Relaxed structures from a DFT study of the etch step (*O)3SiCl + Cl2(g) → (*O)2SiCl2 + *OCl (Cl2 breaking the Si-O back bond) on amorphous SiO2 with 4.1 OH per nm²

They can include metastable forms, forms that only their symmetry keeps from distorting, and reference structures, such as a clean host or a free molecule. Many lattices were held, and may come from another functional. Learned potentials proposed many of the starting structures, and made any amorphous part.

A slab (3 Cl, 11 H, 59 O and 29 Si atoms), relaxed in r2SCAN+rVV10 with the first 34 atoms held:
102
Lattice="12.0481 0 0 -0.1842 12.0409 0 0 0 27.5" pbc="T T F"
H 6.495 8.504 6
H 1.397 2.37 6.221
H 5.891 4.253 6.189
H 11.44 11.547 6.235
O 0.269 11.591 6.618
O 0.771 2.226 6.933
O 8.161 3.645 7.092
H 10.633 4.226 7.212
Si 6.606 3.958 7.436
Si 6.571 8.685 7.449
Si 0.771 0.764 7.654
O 7.192 10.182 7.743
H 2.94 4.14 7.884
Si 9.444 3.98 8.027
O 5.941 2.668 8.148
O 7.549 7.546 8.092
O 5.076 8.57 8.086
O 2.237 0.405 8.21
O 6.488 5.182 8.481
O 9.145 0.083 8.704
O 11.695 0.874 8.784
O 9.067 5.368 8.81
O 3.884 10.753 8.875
O 9.703 2.679 8.951
Si 7.654 6.183 8.968
Si 7.948 10.878 9
Si 3.326 0.06 9.347
Si 10.2 1.178 9.301
Si 4.285 9.267 9.312
O 8.806 9.659 9.647
O 2.968 8.441 9.835
O 6.863 11.426 10.101
O 5.329 9.28 10.562
O 2.308 11.819 10.685
Si 3.012 4.296 9.328
O 3.021 5.893 9.449
O 4.472 1.162 9.659
Si 5.362 2.515 9.666
O 4.379 3.745 9.991
O 1.799 3.602 10.154
O 7.301 6.468 10.512
Si 2.86 7.018 10.566
O 6.529 2.62 10.799
O 10.334 1.097 10.905
Si 9.189 9.48 11.218
O 1.412 6.784 11.264
O 10.666 10.029 11.496
O 11.724 3.275 11.553
O 4.141 7.024 11.574
Si 1.293 3.315 11.67
O 9.004 7.97 11.74
Si 7.089 11.491 11.706
O 9.026 3.17 11.783
Si 10.442 2.364 11.925
Si 4.974 8.392 11.918
Si 7.588 2.442 12.016
Si 7.667 7.07 11.957
Si 2.009 0.29 12.137
O 7.929 0.863 12.081
O 8.164 10.362 12.11
O 1.96 1.925 12.216
O 0.321 11.821 12.368
O 6.41 7.952 12.526
O 1.695 4.577 12.646
Si 1.177 6.126 12.731
O 5.835 11.288 12.704
Si 11.41 10.614 12.805
O 3.976 9.239 12.863
O 7.996 5.907 13.008
O 11.711 6.146 13.325
O 0.228 9.358 13.339
O 2.752 11.615 13.263
O 10.731 1.822 13.407
O 7.053 2.799 13.509
O 1.942 7.192 13.707
O 10.358 11.251 13.891
Si 3.369 10.273 13.955
Si 1.146 8.476 14.347
H 7.937 10.255 14.302
Si 5.949 11.273 14.359
Si 10.283 0.724 14.5
Si 8.491 5.77 14.544
O 9.098 4.278 14.717
Si 7.342 1.892 14.848
O 9.686 6.85 14.848
O 6.207 0.748 14.876
O 8.748 1.08 14.856
Si 11.262 6.526 14.863
O 2.267 9.506 14.88
O 7.152 10.317 14.859
O 4.563 10.695 14.939
H 9.802 4.194 15.377
O 0.087 7.808 15.387
O 7.26 6.075 15.559
H 7.041 7.002 15.702
O 11.138 0.903 15.86
O 11.476 5.258 15.865
H 11.84 0.28 16.056
H 0.322 5.009 16.12
Cl 4.48 5.829 16.069
Cl 7.069 2.946 16.543
Cl 2.665 6.174 16.83

A slab (3 Cl, 11 H, 59 O and 29 Si atoms), relaxed in r2SCAN+rVV10 with the first 34 atoms held:
102
Lattice="12.0481 0 0 -0.1842 12.0409 0 0 0 27.5" pbc="T T F"
H 6.495 8.504 6
H 1.397 2.37 6.221
H 5.891 4.253 6.189
H 11.44 11.547 6.235
O 0.269 11.591 6.618
O 0.771 2.226 6.933
O 8.161 3.645 7.092
H 10.633 4.226 7.212
Si 6.606 3.958 7.436
Si 6.571 8.685 7.449
Si 0.771 0.764 7.654
O 7.192 10.182 7.743
H 2.94 4.14 7.884
Si 9.444 3.98 8.027
O 5.941 2.668 8.148
O 7.549 7.546 8.092
O 5.076 8.57 8.086
O 2.237 0.405 8.21
O 6.488 5.182 8.481
O 9.145 0.083 8.704
O 11.695 0.874 8.784
O 9.067 5.368 8.81
O 3.884 10.753 8.875
O 9.703 2.679 8.951
Si 7.654 6.183 8.968
Si 7.948 10.878 9
Si 3.326 0.06 9.347
Si 10.2 1.178 9.301
Si 4.285 9.267 9.312
O 8.806 9.659 9.647
O 2.968 8.441 9.835
O 6.863 11.426 10.101
O 5.329 9.28 10.562
O 2.308 11.819 10.685
Si 2.94 4.272 9.351
O 2.975 5.87 9.49
Si 5.336 2.522 9.639
O 4.485 1.147 9.659
O 4.311 3.705 10.001
O 1.709 3.584 10.187
O 7.33 6.461 10.523
O 6.6 2.691 10.641
Si 2.86 7.021 10.59
O 10.243 1.05 10.908
Si 9.282 9.522 11.197
O 1.452 6.789 11.348
O 10.832 9.869 11.41
O 4.164 7.041 11.573
Si 1.281 3.257 11.733
O 8.992 8.041 11.75
Si 7.158 11.526 11.713
O 11.717 3.062 11.799
Si 7.527 2.541 11.948
O 9.033 3.148 11.919
Si 7.699 7.097 11.949
Si 4.977 8.413 11.918
Si 2.042 0.275 12.148
Si 10.372 2.196 12.056
O 8.415 10.581 12.052
O 7.706 0.972 12.18
O 2.038 1.904 12.25
O 0.349 11.787 12.287
O 6.434 7.993 12.506
O 1.691 4.53 12.673
Si 11.647 10.417 12.694
Si 1.226 6.091 12.803
O 5.999 11.095 12.757
O 4.05 9.252 12.931
O 8.009 5.995 13.063
O 0.621 9.237 13.1
O 6.819 3.257 13.268
O 2.783 11.608 13.269
O 11.75 6.171 13.351
O 10.385 1.495 13.502
Cl 5.223 2.716 13.48
O 2.068 7.064 13.815
O 10.68 10.891 13.912
H 6.865 8.875 13.968
Si 3.438 10.318 14.004
Si 1.315 8.428 14.337
Si 6.157 10.89 14.383
Si 10.806 0.34 14.565
Si 8.387 6.089 14.651
O 6.949 9.511 14.702
O 9.718 7.008 14.809
Si 11.279 6.606 14.876
O 2.39 9.483 14.93
O 4.638 10.857 14.939
H 8.18 3.881 15.017
O 7.146 0.066 15.067
O 0.231 0.636 15.172
O 8.798 4.606 15.167
O 0.136 7.899 15.316
O 7.166 6.707 15.5
O 9.696 0.348 15.739
H 0.379 1.441 15.675
H 7.124 7.66 15.652
O 11.531 5.398 15.92
H 10.779 4.796 16.002
Si 8.185 0.349 16.268
Cl 7.745 2.178 17.022
Cl 7.795 11.007 17.726

A slab (3 Cl, 11 H, 59 O and 29 Si atoms), relaxed in r2SCAN+rVV10 with the first 34 atoms held:
102
Lattice="12.0481 0 0 -0.1842 12.0409 0 0 0 27.5" pbc="T T F"
H 6.495 8.504 6
H 1.397 2.37 6.221
H 5.891 4.253 6.189
H 11.44 11.547 6.235
O 0.269 11.591 6.618
O 0.771 2.226 6.933
O 8.161 3.645 7.092
H 10.633 4.226 7.212
Si 6.606 3.958 7.436
Si 6.571 8.685 7.449
Si 0.771 0.764 7.654
O 7.192 10.182 7.743
H 2.94 4.14 7.884
Si 9.444 3.98 8.027
O 5.941 2.668 8.148
O 7.549 7.546 8.092
O 5.076 8.57 8.086
O 2.237 0.405 8.21
O 6.488 5.182 8.481
O 9.145 0.083 8.704
O 11.695 0.874 8.784
O 9.067 5.368 8.81
O 3.884 10.753 8.875
O 9.703 2.679 8.951
Si 7.654 6.183 8.968
Si 7.948 10.878 9
Si 3.326 0.06 9.347
Si 10.2 1.178 9.301
Si 4.285 9.267 9.312
O 8.806 9.659 9.647
O 2.968 8.441 9.835
O 6.863 11.426 10.101
O 5.329 9.28 10.562
O 2.308 11.819 10.685
Si 2.934 4.273 9.352
O 2.955 5.87 9.496
Si 5.333 2.525 9.636
O 4.483 1.149 9.662
O 4.306 3.707 9.999
O 1.703 3.583 10.188
O 7.358 6.475 10.521
O 6.605 2.697 10.626
Si 2.855 7.025 10.594
O 10.234 1.048 10.907
Si 9.303 9.537 11.189
O 1.444 6.803 11.358
O 10.861 9.879 11.374
O 4.155 7.037 11.575
Si 1.275 3.258 11.734
Si 7.172 11.514 11.714
O 11.713 3.054 11.8
O 9.004 8.072 11.763
Si 7.509 2.54 11.947
O 9.021 3.127 11.941
Si 4.996 8.398 11.918
Si 7.714 7.114 11.956
O 8.479 10.638 12.033
Si 2.054 0.285 12.148
Si 10.369 2.188 12.059
O 7.642 0.97 12.201
O 2.051 1.913 12.249
O 0.357 11.808 12.299
O 6.43 7.958 12.503
O 1.681 4.536 12.671
Si 11.662 10.422 12.665
Si 1.209 6.093 12.802
O 6.062 11.005 12.784
O 4.039 9.24 12.914
O 8.09 5.996 13.034
O 0.655 9.251 13.05
O 6.768 3.269 13.245
O 2.801 11.616 13.267
Cl 5.163 2.742 13.416
O 11.735 6.166 13.361
O 10.398 1.461 13.49
O 2.043 7.058 13.837
O 10.693 10.862 13.897
Si 3.448 10.31 13.983
Si 1.304 8.449 14.31
Si 6.183 10.88 14.408
Si 10.813 0.319 14.552
Si 8.348 6.021 14.649
O 6.998 9.524 14.799
H 7.897 3.877 14.876
Si 11.312 6.586 14.903
O 9.733 6.83 14.944
O 2.382 9.495 14.918
O 4.653 10.825 14.931
H 6.813 7.589 15.012
O 7.124 0.109 15.079
O 0.201 0.75 15.167
O 8.554 4.514 15.181
O 0.091 7.968 15.276
O 7.114 6.752 15.395
O 9.698 0.271 15.725
H 7.416 9.531 15.672
H 0.451 0.421 16.033
O 11.71 5.421 15.954
Si 8.195 0.34 16.265
H 0.521 5.466 16.379
Cl 7.819 2.1 17.156
Cl 7.804 10.884 17.646

A slab (3 Cl, 11 H, 59 O and 29 Si atoms), relaxed in r2SCAN+rVV10 with the first 34 atoms held:
102
Lattice="12.0481 0 0 -0.1842 12.0409 0 0 0 27.5" pbc="T T F"
H 6.495 8.504 6
H 1.397 2.37 6.221
H 5.891 4.253 6.189
H 11.44 11.547 6.235
O 0.269 11.591 6.618
O 0.771 2.226 6.933
O 8.161 3.645 7.092
H 10.633 4.226 7.212
Si 6.606 3.958 7.436
Si 6.571 8.685 7.449
Si 0.771 0.764 7.654
O 7.192 10.182 7.743
H 2.94 4.14 7.884
Si 9.444 3.98 8.027
O 5.941 2.668 8.148
O 7.549 7.546 8.092
O 5.076 8.57 8.086
O 2.237 0.405 8.21
O 6.488 5.182 8.481
O 9.145 0.083 8.704
O 11.695 0.874 8.784
O 9.067 5.368 8.81
O 3.884 10.753 8.875
O 9.703 2.679 8.951
Si 7.654 6.183 8.968
Si 7.948 10.878 9
Si 3.326 0.06 9.347
Si 10.2 1.178 9.301
Si 4.285 9.267 9.312
O 8.806 9.659 9.647
O 2.968 8.441 9.835
O 6.863 11.426 10.101
O 5.329 9.28 10.562
O 2.308 11.819 10.685
Si 2.945 4.269 9.353
O 2.973 5.868 9.496
Si 5.343 2.517 9.639
O 4.483 1.146 9.659
O 4.316 3.702 10.001
O 1.709 3.589 10.19
O 7.34 6.468 10.525
O 6.629 2.668 10.607
Si 2.861 7.022 10.59
O 10.239 1.054 10.908
Si 9.284 9.528 11.195
O 1.452 6.798 11.356
O 10.839 9.87 11.392
O 4.162 7.041 11.576
Si 1.271 3.26 11.732
Si 7.162 11.532 11.716
O 11.707 3.071 11.794
O 8.994 8.053 11.763
O 9.019 3.141 11.934
Si 4.984 8.408 11.916
Si 7.506 2.547 11.955
Si 7.71 7.092 11.957
O 8.434 10.602 12.047
Si 2.043 0.284 12.144
Si 10.362 2.201 12.058
O 7.685 0.976 12.201
O 2.034 1.911 12.247
O 0.35 11.795 12.284
O 6.434 7.975 12.513
O 1.686 4.534 12.675
Si 11.652 10.419 12.673
Si 1.228 6.093 12.803
O 6.018 11.067 12.766
O 4.049 9.248 12.927
O 8.041 5.988 13.059
O 0.643 9.243 13.06
O 6.714 3.283 13.205
Cl 5.126 2.702 13.336
O 2.785 11.618 13.267
O 11.759 6.165 13.377
O 10.413 1.475 13.49
O 2.063 7.065 13.829
O 10.695 10.871 13.907
H 6.84 8.824 14.008
Si 3.45 10.328 13.991
Si 1.32 8.451 14.311
Si 6.174 10.865 14.392
Si 10.82 0.333 14.554
Si 8.421 5.991 14.644
O 6.942 9.477 14.725
Si 11.295 6.63 14.89
O 9.727 6.956 14.859
O 2.387 9.505 14.92
O 4.645 10.854 14.935
O 8.761 4.45 14.973
O 7.165 0.029 15.096
O 0.216 0.771 15.155
O 0.127 7.958 15.296
O 7.214 6.584 15.54
O 9.724 0.293 15.74
H 7.209 7.531 15.73
H 9.142 4.233 15.828
H 0.531 0.329 15.946
O 11.523 5.448 15.98
Si 8.22 0.291 16.286
H 0.361 5.269 16.3
Cl 7.798 2.083 17.125
Cl 7.864 10.898 17.708

A slab (3 Cl, 11 H, 59 O and 29 Si atoms), relaxed in r2SCAN+rVV10 with the first 34 atoms held:
102
Lattice="12.0481 0 0 -0.1842 12.0409 0 0 0 27.5" pbc="T T F"
H 6.495 8.504 6
H 1.397 2.37 6.221
H 5.891 4.253 6.189
H 11.44 11.547 6.236
O 0.269 11.59 6.618
O 0.771 2.226 6.933
O 8.161 3.645 7.092
H 10.634 4.226 7.212
Si 6.606 3.958 7.436
Si 6.571 8.685 7.449
Si 0.771 0.764 7.654
O 7.192 10.182 7.744
H 2.94 4.14 7.884
Si 9.444 3.98 8.027
O 5.941 2.668 8.148
O 7.549 7.546 8.092
O 5.076 8.57 8.086
O 2.237 0.405 8.21
O 6.488 5.182 8.481
O 9.145 0.083 8.704
O 11.695 0.874 8.784
O 9.067 5.368 8.81
O 3.884 10.753 8.875
O 9.703 2.679 8.951
Si 7.654 6.183 8.968
Si 7.948 10.878 9
Si 3.326 0.06 9.346
Si 10.2 1.178 9.301
Si 4.285 9.267 9.312
O 8.806 9.659 9.647
O 2.968 8.441 9.835
O 6.863 11.426 10.101
O 5.329 9.28 10.562
O 2.308 11.819 10.685
Si 2.943 4.27 9.353
O 2.953 5.868 9.492
Si 5.342 2.521 9.64
O 4.481 1.15 9.662
O 4.317 3.709 9.999
O 1.716 3.58 10.197
O 7.352 6.47 10.52
O 6.624 2.673 10.614
Si 2.859 7.022 10.59
O 10.246 1.049 10.909
Si 9.282 9.528 11.195
O 1.45 6.801 11.362
O 10.833 9.893 11.395
O 4.162 7.028 11.567
Si 1.281 3.253 11.74
Si 7.158 11.535 11.711
O 11.718 3.057 11.802
O 8.998 8.057 11.769
O 9.03 3.141 11.93
Si 4.995 8.393 11.913
Si 7.515 2.551 11.953
Si 7.699 7.103 11.956
Si 10.368 2.196 12.057
O 8.42 10.591 12.06
Si 2.07 0.278 12.157
O 7.7 0.977 12.187
O 2.052 1.907 12.259
O 0.377 11.79 12.328
O 6.431 7.969 12.499
O 1.679 4.533 12.683
Si 11.65 10.422 12.682
Si 1.222 6.094 12.807
O 6.011 11.087 12.765
O 4.026 9.232 12.897
O 8.045 5.985 13.043
O 0.623 9.233 13.069
O 6.747 3.284 13.219
O 2.831 11.618 13.275
Cl 5.149 2.734 13.36
O 11.75 6.174 13.379
O 10.41 1.473 13.494
O 2.057 7.061 13.838
O 10.668 10.866 13.908
Si 3.47 10.299 13.982
Si 1.318 8.448 14.315
Si 6.194 10.915 14.387
H 7.974 9.571 14.486
Si 10.775 0.327 14.566
Si 8.386 6.063 14.634
O 9.697 7.049 14.808
O 7.054 9.587 14.779
Si 11.254 6.67 14.869
O 2.386 9.505 14.914
O 4.689 10.743 14.945
O 7.081 0.173 15.047
O 8.76 4.562 15.084
O 0.15 0.755 15.217
H 6.921 7.601 15.338
O 0.123 7.963 15.304
O 7.158 6.673 15.482
O 9.633 0.266 15.707
H 9.421 4.46 15.776
H 0.448 0.292 16.004
O 11.403 5.48 15.971
Si 8.131 0.424 16.253
H 0.226 5.257 16.307
Cl 7.813 2.261 17.008
Cl 7.679 11.103 17.731
